Relaxed structures from a DFT study of gaseous GeCl2(OMe2); name: dichloro(dimethyl ether)germanium

They can include metastable forms and fragments. An ion may have rearranged or come apart. Learned potentials proposed many of the starting structures.

The neutral form of GeCl2(OMe2) (2 C, 2 Cl, 1 Ge, 6 H and 1 O atoms, singlet), relaxed in ωB97X-D3(BJ):
12
pbc="F F F"
Ge -1.889 -0.004 1.104
Cl -1.162 2.101 1.175
Cl -3.08 0.118 -0.755
C 0.257 0.114 -1.223
O -0.075 -0.559 0
C 1.039 -0.627 0.895
H 1.062 -0.437 -1.716
H 0.564 1.14 -1.01
H -0.638 0.113 -1.839
H 0.701 -1.148 1.791
H 1.377 0.38 1.155
H 1.846 -1.191 0.422

The cation of GeCl2(OMe2) (2 C, 2 Cl, 1 Ge, 6 H and 1 O atoms, charge +1, doublet), relaxed in ωB97X-D3(BJ):
12
pbc="F F F"
Ge 0.579 0.391 -1.845
Cl 2.668 0.181 -1.726
Cl -0.365 -1.127 -2.952
C -1.359 -0.397 0.271
O 0.03 -0.04 -0.031
C 0.74 0.524 1.121
H -1.892 0.501 0.583
H -1.79 -0.821 -0.632
H -1.332 -1.142 1.065
H 0.224 1.428 1.443
H 1.757 0.739 0.803
H 0.739 -0.236 1.9

The anion of GeCl2(OMe2) (2 C, 2 Cl, 1 Ge, 6 H and 1 O atoms, charge -1, doublet), relaxed in ωB97X-D3(BJ):
12
pbc="F F F"
Ge -3.032 -1.108 0.911
Cl -1.344 -2.616 0.422
Cl -2.779 0.237 -0.956
C 0.538 0.799 1.019
O 1.549 0.78 0.026
C 1.137 0.02 -1.095
H 0.917 1.392 1.854
H -0.387 1.246 0.636
H 0.299 -0.215 1.363
H 1.959 0.035 -1.815
H 0.908 -1.014 -0.813
H 0.235 0.445 -1.552
